Relaxed structures from a DFT study of the etch step *TiBr + *Br → TiBr2(g) (the Ti is an adatom, and takes Br from the terrace) on Ti(0001) with 3.4 Br per nm² on its terrace

They can include metastable forms and reference structures, such as a clean host or a free molecule. Learned potentials proposed many of the starting structures, and made any amorphous part.

A slab (5 Br and 65 Ti atoms, net moment 10.4 μB), relaxed in r2SCAN+rVV10 with the first 32 atoms held:
70
Lattice="11.7103 0 0 -5.8552 10.1414 0 0 0 22.5" pbc="T T F"
Ti 0 1.69 6
Ti 2.928 1.69 6
Ti 5.855 1.69 6
Ti 8.783 1.69 6
Ti -1.464 4.226 6
Ti 1.464 4.226 6
Ti 4.391 4.226 6
Ti 7.319 4.226 6
Ti -2.928 6.761 6
Ti 0 6.761 6
Ti 2.928 6.761 6
Ti 5.855 6.761 6
Ti -4.391 9.296 6
Ti -1.464 9.296 6
Ti 1.464 9.296 6
Ti 4.391 9.296 6
Ti 1.464 0.845 8.313
Ti 4.391 0.845 8.313
Ti 7.319 0.845 8.313
Ti 10.246 0.845 8.313
Ti 0 3.381 8.313
Ti 2.928 3.381 8.313
Ti 5.855 3.381 8.313
Ti 8.783 3.381 8.313
Ti -1.464 5.916 8.313
Ti 1.464 5.916 8.313
Ti 4.391 5.916 8.313
Ti 7.319 5.916 8.313
Ti -2.928 8.451 8.313
Ti 0 8.451 8.313
Ti 2.928 8.451 8.313
Ti 5.855 8.451 8.313
Ti 2.829 6.795 10.587
Ti 5.964 6.825 10.612
Ti 8.797 1.66 10.701
Ti 4.398 4.127 10.653
Ti -2.95 6.723 10.736
Ti -4.421 9.305 10.728
Ti 1.459 9.274 10.743
Ti -0.028 1.731 10.804
Ti 2.92 1.688 10.815
Ti 5.862 1.746 10.776
Ti -1.423 4.209 10.772
Ti 1.49 4.236 10.843
Ti 7.271 4.259 10.828
Ti -0.014 6.771 10.824
Ti 4.398 9.248 10.795
Ti -1.444 9.312 10.826
Ti 4.401 5.953 12.536
Ti 7.332 0.841 12.832
Ti 1.427 0.778 12.924
Ti 8.784 3.313 12.946
Ti -1.56 5.908 12.925
Ti 10.214 0.807 12.995
Ti 4.449 0.884 13.036
Ti 3.031 3.461 13.045
Ti 1.614 5.984 13.014
Ti 2.935 8.343 12.98
Ti -2.98 8.407 12.961
Ti 5.828 8.359 13.023
Ti -0.002 3.397 13.126
Ti 5.8 3.47 13.12
Ti 7.171 5.95 13.076
Ti 0.045 8.48 13.062
Ti 4.264 6.375 14.793
Br 1.661 2.321 15.013
Br -0.064 5.431 14.99
Br 7.493 4.187 15.09
Br -1.534 9.281 15.051
Br 4.357 9.119 15.15

A slab (5 Br and 65 Ti atoms, net moment 10.9 μB), relaxed in r2SCAN+rVV10 with the first 32 atoms held:
70
Lattice="11.7103 0 0 -5.8552 10.1414 0 0 0 22.5" pbc="T T F"
Ti 0 1.69 6
Ti 2.928 1.69 6
Ti 5.855 1.69 6
Ti 8.783 1.69 6
Ti -1.464 4.226 6
Ti 1.464 4.226 6
Ti 4.391 4.226 6
Ti 7.319 4.226 6
Ti -2.928 6.761 6
Ti 0 6.761 6
Ti 2.928 6.761 6
Ti 5.855 6.761 6
Ti -4.391 9.296 6
Ti -1.464 9.296 6
Ti 1.464 9.296 6
Ti 4.391 9.296 6
Ti 1.464 0.845 8.313
Ti 4.391 0.845 8.313
Ti 7.319 0.845 8.313
Ti 10.246 0.845 8.313
Ti 0 3.381 8.313
Ti 2.928 3.381 8.313
Ti 5.855 3.381 8.313
Ti 8.783 3.381 8.313
Ti -1.464 5.916 8.313
Ti 1.464 5.916 8.313
Ti 4.391 5.916 8.313
Ti 7.319 5.916 8.313
Ti -2.928 8.451 8.313
Ti 0 8.451 8.313
Ti 2.928 8.451 8.313
Ti 5.855 8.451 8.313
Ti 2.9 1.545 10.636
Ti 1.367 4.308 10.645
Ti 4.508 4.302 10.575
Ti 5.768 1.718 10.738
Ti 5.817 6.774 10.73
Ti 4.364 9.243 10.69
Ti 0.094 1.7 10.81
Ti 8.762 1.751 10.776
Ti -1.48 4.166 10.822
Ti 7.401 4.178 10.811
Ti 2.913 6.692 10.793
Ti -2.933 6.801 10.796
Ti 0.059 6.784 10.768
Ti -4.455 9.311 10.828
Ti -1.444 9.293 10.754
Ti 1.461 9.316 10.794
Ti 2.954 3.374 12.529
Ti 10.216 0.745 12.858
Ti 7.267 0.91 12.937
Ti 5.744 3.425 12.927
Ti -1.418 5.936 12.93
Ti 7.217 5.918 12.925
Ti 4.352 0.915 12.996
Ti 0.153 3.392 13.014
Ti 4.363 5.791 12.957
Ti -0.072 8.449 12.985
Ti 2.948 8.429 12.968
Ti 5.796 8.431 12.996
Ti -2.927 8.543 13.018
Ti 1.603 0.93 13.141
Ti 1.496 5.812 13.069
Ti 8.817 3.362 13.172
Ti 3.407 3.26 14.809
Br -1.166 2.236 14.988
Br -2.975 5.38 14.991
Br 1.421 7.655 15.014
Br 5.756 1.845 15.13
Br -4.478 9.248 15.089

A slab (3 Br and 64 Ti atoms, net moment 4.2 μB), relaxed in r2SCAN+rVV10 with the first 32 atoms held:
67
Lattice="11.7103 0 0 -5.8552 10.1414 0 0 0 22.5" pbc="T T F"
Ti 0 1.69 6
Ti 2.928 1.69 6
Ti 5.855 1.69 6
Ti 8.783 1.69 6
Ti -1.464 4.226 6
Ti 1.464 4.226 6
Ti 4.391 4.226 6
Ti 7.319 4.226 6
Ti -2.928 6.761 6
Ti 0 6.761 6
Ti 2.928 6.761 6
Ti 5.855 6.761 6
Ti -4.391 9.296 6
Ti -1.464 9.296 6
Ti 1.464 9.296 6
Ti 4.391 9.296 6
Ti 1.464 0.845 8.313
Ti 4.391 0.845 8.313
Ti 7.319 0.845 8.313
Ti 10.246 0.845 8.313
Ti 0 3.381 8.313
Ti 2.928 3.381 8.313
Ti 5.855 3.381 8.313
Ti 8.783 3.381 8.313
Ti -1.464 5.916 8.313
Ti 1.464 5.916 8.313
Ti 4.391 5.916 8.313
Ti 7.319 5.916 8.313
Ti -2.928 8.451 8.313
Ti 0 8.451 8.313
Ti 2.928 8.451 8.313
Ti 5.855 8.451 8.313
Ti 0.016 1.681 10.737
Ti 5.867 1.706 10.731
Ti 8.76 1.709 10.71
Ti 4.373 4.202 10.717
Ti -1.432 9.288 10.716
Ti 4.357 9.266 10.713
Ti 2.91 1.691 10.768
Ti -1.447 4.2 10.779
Ti 1.473 4.249 10.75
Ti 7.331 4.298 10.818
Ti 5.923 6.745 10.787
Ti -2.945 6.751 10.814
Ti 0.009 6.774 10.767
Ti 2.923 6.779 10.781
Ti -4.395 9.335 10.793
Ti 1.47 9.296 10.794
Ti 4.4 0.84 12.906
Ti 10.229 0.838 12.868
Ti 7.312 0.879 12.927
Ti 0.045 3.342 12.939
Ti 5.833 3.38 12.914
Ti 4.413 5.883 12.886
Ti 5.771 8.486 12.946
Ti 1.454 0.897 12.992
Ti 8.775 3.303 12.972
Ti 2.937 3.389 12.952
Ti -1.424 5.9 12.971
Ti 1.46 5.872 12.998
Ti -2.869 8.508 12.954
Ti -0.039 8.473 12.994
Ti 2.955 8.467 13.017
Ti 7.324 5.939 13.178
Br -2.708 4.872 15.039
Br 1.441 7.589 15.019
Br -4.441 7.974 15.013

A slab (3 Br and 64 Ti atoms, net moment 3.6 μB), relaxed in r2SCAN+rVV10 with the first 32 atoms held:
67
Lattice="11.7103 0 0 -5.8552 10.1414 0 0 0 22.5" pbc="T T F"
Ti 0 1.69 6
Ti 2.928 1.69 6
Ti 5.855 1.69 6
Ti 8.783 1.69 6
Ti -1.464 4.226 6
Ti 1.464 4.226 6
Ti 4.391 4.226 6
Ti 7.319 4.226 6
Ti -2.928 6.761 6
Ti 0 6.761 6
Ti 2.928 6.761 6
Ti 5.855 6.761 6
Ti -4.391 9.296 6
Ti -1.464 9.296 6
Ti 1.464 9.296 6
Ti 4.391 9.296 6
Ti 1.464 0.845 8.313
Ti 4.391 0.845 8.313
Ti 7.319 0.845 8.313
Ti 10.246 0.845 8.313
Ti 0 3.381 8.313
Ti 2.928 3.381 8.313
Ti 5.855 3.381 8.313
Ti 8.783 3.381 8.313
Ti -1.464 5.916 8.313
Ti 1.464 5.916 8.313
Ti 4.391 5.916 8.313
Ti 7.319 5.916 8.313
Ti -2.928 8.451 8.313
Ti 0 8.451 8.313
Ti 2.928 8.451 8.313
Ti 5.855 8.451 8.313
Ti 2.896 1.708 10.744
Ti 5.879 1.694 10.744
Ti -1.476 4.231 10.731
Ti 5.851 6.764 10.738
Ti -1.455 9.272 10.743
Ti 0.003 1.662 10.757
Ti 8.786 1.687 10.759
Ti 1.488 4.235 10.757
Ti 4.388 4.209 10.798
Ti 7.315 4.235 10.758
Ti -2.937 6.76 10.758
Ti 0.005 6.759 10.759
Ti 2.924 6.761 10.784
Ti -4.377 9.307 10.798
Ti 1.443 9.308 10.797
Ti 4.389 9.3 10.785
Ti 4.382 0.849 12.879
Ti -0.016 3.389 12.879
Ti 5.888 3.353 12.949
Ti 8.784 3.39 12.942
Ti -1.471 5.909 12.942
Ti 7.312 5.92 12.946
Ti 1.502 0.873 13.016
Ti 7.327 0.876 13.025
Ti 10.232 0.895 12.983
Ti 2.924 3.333 13.016
Ti 1.414 5.902 12.983
Ti 4.434 5.936 12.985
Ti -2.887 8.437 12.951
Ti -0.023 8.428 13.025
Ti 5.86 8.405 12.985
Ti 2.912 8.46 12.995
Br 2.934 5.104 15.008
Br 5.828 10.12 15.008
Br 1.465 9.295 15.069

A slab (3 Br and 64 Ti atoms, net moment 3.8 μB), relaxed in r2SCAN+rVV10 with the first 32 atoms held:
67
Lattice="11.7103 0 0 -5.8552 10.1414 0 0 0 22.5" pbc="T T F"
Ti 0 1.69 6
Ti 2.928 1.69 6
Ti 5.855 1.69 6
Ti 8.783 1.69 6
Ti -1.464 4.226 6
Ti 1.464 4.226 6
Ti 4.391 4.226 6
Ti 7.319 4.226 6
Ti -2.928 6.761 6
Ti 0 6.761 6
Ti 2.928 6.761 6
Ti 5.855 6.761 6
Ti -4.391 9.296 6
Ti -1.464 9.296 6
Ti 1.464 9.296 6
Ti 4.391 9.296 6
Ti 1.464 0.845 8.313
Ti 4.391 0.845 8.313
Ti 7.319 0.845 8.313
Ti 10.246 0.845 8.313
Ti 0 3.381 8.313
Ti 2.928 3.381 8.313
Ti 5.855 3.381 8.313
Ti 8.783 3.381 8.313
Ti -1.464 5.916 8.313
Ti 1.464 5.916 8.313
Ti 4.391 5.916 8.313
Ti 7.319 5.916 8.313
Ti -2.928 8.451 8.313
Ti 0 8.451 8.313
Ti 2.928 8.451 8.313
Ti 5.855 8.451 8.313
Ti -0.021 1.706 10.738
Ti 2.917 1.702 10.731
Ti 7.308 4.217 10.715
Ti 2.914 6.783 10.713
Ti -1.494 9.292 10.722
Ti 1.46 9.314 10.746
Ti 5.866 1.7 10.774
Ti 8.782 1.662 10.757
Ti -1.447 4.241 10.783
Ti 1.496 4.222 10.829
Ti 4.396 4.214 10.798
Ti -2.893 6.748 10.779
Ti -0.007 6.749 10.764
Ti 5.852 6.766 10.805
Ti -4.393 9.264 10.793
Ti 4.426 9.292 10.759
Ti 4.381 0.821 12.897
Ti 10.251 0.842 12.949
Ti 1.454 0.869 12.907
Ti 8.764 3.368 12.903
Ti 7.354 5.858 12.945
Ti -0.012 8.491 12.907
Ti 2.93 8.476 12.921
Ti 7.319 0.842 12.974
Ti -0.001 3.326 13.003
Ti 2.979 3.302 13.039
Ti 5.901 3.392 13.019
Ti -1.443 5.92 13.033
Ti 4.289 5.929 12.978
Ti 1.496 5.992 12.96
Ti -2.89 8.457 13.001
Ti 5.82 8.472 13.037
Br 0.116 5.039 15.018
Br 7.325 7.535 15.009
Br 4.417 4.266 15.065

A molecule (2 Br and 1 Ti atoms, net moment 2 μB), relaxed in r2SCAN+rVV10:
3
pbc="F F F"
Ti -0.008 -0.001 -0.128
Br 2.368 -0.016 -0.09
Br -2.36 0.017 0.218

A slab (5 Br and 65 Ti atoms, net moment 8 μB), relaxed in r2SCAN+rVV10 with the first 32 atoms held:
70
Lattice="11.7103 0 0 -5.8552 10.1414 0 0 0 22.5" pbc="T T F"
Ti 0 1.69 6
Ti 2.928 1.69 6
Ti 5.855 1.69 6
Ti 8.783 1.69 6
Ti -1.464 4.226 6
Ti 1.464 4.226 6
Ti 4.391 4.226 6
Ti 7.319 4.226 6
Ti -2.928 6.761 6
Ti 0 6.761 6
Ti 2.928 6.761 6
Ti 5.855 6.761 6
Ti -4.391 9.296 6
Ti -1.464 9.296 6
Ti 1.464 9.296 6
Ti 4.391 9.296 6
Ti 1.464 0.845 8.313
Ti 4.391 0.845 8.313
Ti 7.319 0.845 8.313
Ti 10.246 0.845 8.313
Ti 0 3.381 8.313
Ti 2.928 3.381 8.313
Ti 5.855 3.381 8.313
Ti 8.783 3.381 8.313
Ti -1.464 5.916 8.313
Ti 1.464 5.916 8.313
Ti 4.391 5.916 8.313
Ti 7.319 5.916 8.313
Ti -2.928 8.451 8.313
Ti 0 8.451 8.313
Ti 2.928 8.451 8.313
Ti 5.855 8.451 8.313
Ti 1.333 4.327 10.607
Ti 4.511 4.323 10.587
Ti 2.948 1.509 10.654
Ti 0.135 1.755 10.736
Ti 7.312 4.155 10.745
Ti -1.4 9.339 10.747
Ti 5.745 1.721 10.761
Ti 8.778 1.725 10.803
Ti -1.479 4.166 10.826
Ti -2.918 6.725 10.804
Ti 2.918 6.718 10.795
Ti -0.001 6.778 10.752
Ti 5.837 6.807 10.773
Ti -4.459 9.339 10.818
Ti 1.494 9.287 10.774
Ti 4.392 9.268 10.754
Ti 2.918 3.386 12.455
Ti 10.373 0.864 12.877
Ti 7.232 5.817 12.926
Ti -0.021 8.426 12.923
Ti -2.874 8.484 12.91
Ti 7.21 0.873 12.953
Ti 5.701 3.368 12.965
Ti 1.477 5.846 13.028
Ti 4.339 5.798 13.016
Ti -1.382 5.877 13.017
Ti 2.94 8.419 13.014
Ti 5.833 8.44 13.008
Ti 4.324 0.881 13.13
Ti 1.492 0.967 13.109
Ti 0.105 3.371 13.061
Ti 8.709 3.457 13.062
Ti 2.952 3.506 14.771
Br 8.837 0.156 14.929
Br -4.273 7.525 14.954
Br -1.466 4.185 15.097
Br 2.909 6.06 15.334
Br 2.917 1.034 15.483

A slab (5 Br and 65 Ti atoms, net moment 11.5 μB), relaxed in r2SCAN+rVV10 with the first 32 atoms held:
70
Lattice="11.7103 0 0 -5.8552 10.1414 0 0 0 22.5" pbc="T T F"
Ti 0 1.69 6
Ti 2.928 1.69 6
Ti 5.855 1.69 6
Ti 8.783 1.69 6
Ti -1.464 4.226 6
Ti 1.464 4.226 6
Ti 4.391 4.226 6
Ti 7.319 4.226 6
Ti -2.928 6.761 6
Ti 0 6.761 6
Ti 2.928 6.761 6
Ti 5.855 6.761 6
Ti -4.391 9.296 6
Ti -1.464 9.296 6
Ti 1.464 9.296 6
Ti 4.391 9.296 6
Ti 1.464 0.845 8.313
Ti 4.391 0.845 8.313
Ti 7.319 0.845 8.313
Ti 10.246 0.845 8.313
Ti 0 3.381 8.313
Ti 2.928 3.381 8.313
Ti 5.855 3.381 8.313
Ti 8.783 3.381 8.313
Ti -1.464 5.916 8.313
Ti 1.464 5.916 8.313
Ti 4.391 5.916 8.313
Ti 7.319 5.916 8.313
Ti -2.928 8.451 8.313
Ti 0 8.451 8.313
Ti 2.928 8.451 8.313
Ti 5.855 8.451 8.313
Ti 1.35 4.311 10.597
Ti 4.499 4.253 10.566
Ti 2.909 1.586 10.652
Ti -1.492 4.163 10.74
Ti 0.045 6.783 10.712
Ti 4.382 9.231 10.666
Ti 5.805 1.688 10.841
Ti 8.71 1.701 10.824
Ti 0.058 1.757 10.794
Ti 7.362 4.224 10.82
Ti 2.938 6.71 10.768
Ti 5.888 6.749 10.765
Ti -2.961 6.802 10.799
Ti -1.442 9.292 10.779
Ti 1.488 9.329 10.813
Ti -4.445 9.39 10.847
Ti 2.925 3.429 12.525
Ti 10.265 0.707 12.865
Ti 4.38 5.782 12.942
Ti -1.402 5.894 12.851
Ti -0.011 8.374 12.944
Ti 5.779 8.445 12.916
Ti 4.241 0.916 13.031
Ti 5.724 3.439 12.987
Ti 8.869 3.405 13.031
Ti 0.165 3.501 13.008
Ti 1.512 5.863 13.009
Ti 7.328 5.885 13.041
Ti 2.96 8.409 12.968
Ti -2.924 8.518 13.001
Ti 7.272 0.829 13.145
Ti 1.46 1.035 13.136
Ti 3.056 3.857 14.789
Br -0.539 1.911 14.991
Br 7.334 2.821 15.029
Br -4.446 7.702 15.006
Br -0.283 9.908 15.023
Br 2.999 6.591 15.141

A slab (5 Br and 65 Ti atoms, net moment 8.9 μB), relaxed in r2SCAN+rVV10 with the first 32 atoms held:
70
Lattice="11.7103 0 0 -5.8552 10.1414 0 0 0 22.5" pbc="T T F"
Ti 0 1.69 6
Ti 2.928 1.69 6
Ti 5.855 1.69 6
Ti 8.783 1.69 6
Ti -1.464 4.226 6
Ti 1.464 4.226 6
Ti 4.391 4.226 6
Ti 7.319 4.226 6
Ti -2.928 6.761 6
Ti 0 6.761 6
Ti 2.928 6.761 6
Ti 5.855 6.761 6
Ti -4.391 9.296 6
Ti -1.464 9.296 6
Ti 1.464 9.296 6
Ti 4.391 9.296 6
Ti 1.464 0.845 8.313
Ti 4.391 0.845 8.313
Ti 7.319 0.845 8.313
Ti 10.246 0.845 8.313
Ti 0 3.381 8.313
Ti 2.928 3.381 8.313
Ti 5.855 3.381 8.313
Ti 8.783 3.381 8.313
Ti -1.464 5.916 8.313
Ti 1.464 5.916 8.313
Ti 4.391 5.916 8.313
Ti 7.319 5.916 8.313
Ti -2.928 8.451 8.313
Ti 0 8.451 8.313
Ti 2.928 8.451 8.313
Ti 5.855 8.451 8.313
Ti 2.927 1.576 10.586
Ti 1.343 4.32 10.598
Ti -1.498 4.198 10.719
Ti 4.526 4.296 10.662
Ti 1.431 9.332 10.686
Ti 4.411 9.351 10.69
Ti 0.078 1.715 10.776
Ti 5.781 1.709 10.782
Ti 8.818 1.703 10.812
Ti 7.339 4.134 10.753
Ti 2.943 6.65 10.792
Ti -2.927 6.784 10.828
Ti 0.085 6.793 10.814
Ti 5.763 6.778 10.789
Ti -4.367 9.252 10.806
Ti -1.49 9.255 10.835
Ti 2.905 3.358 12.503
Ti 2.932 8.48 12.81
Ti 7.252 5.843 12.91
Ti 5.763 8.487 12.919
Ti 7.314 0.838 12.953
Ti 1.557 0.895 12.989
Ti 4.304 0.931 12.97
Ti 10.348 0.851 12.984
Ti 0.091 3.45 12.957
Ti 5.775 3.402 13.034
Ti 8.839 3.448 13.005
Ti -1.389 5.853 12.953
Ti 0.098 8.521 12.967
Ti 1.551 5.767 13.1
Ti 4.312 5.798 13.164
Ti -2.933 8.459 13.162
Ti 2.492 3.383 14.819
Br 7.355 2.536 15.007
Br 6.971 7.448 14.986
Br -1.166 7.496 15.016
Br 0.332 1.883 15.194
Br 2.941 5.83 15.502
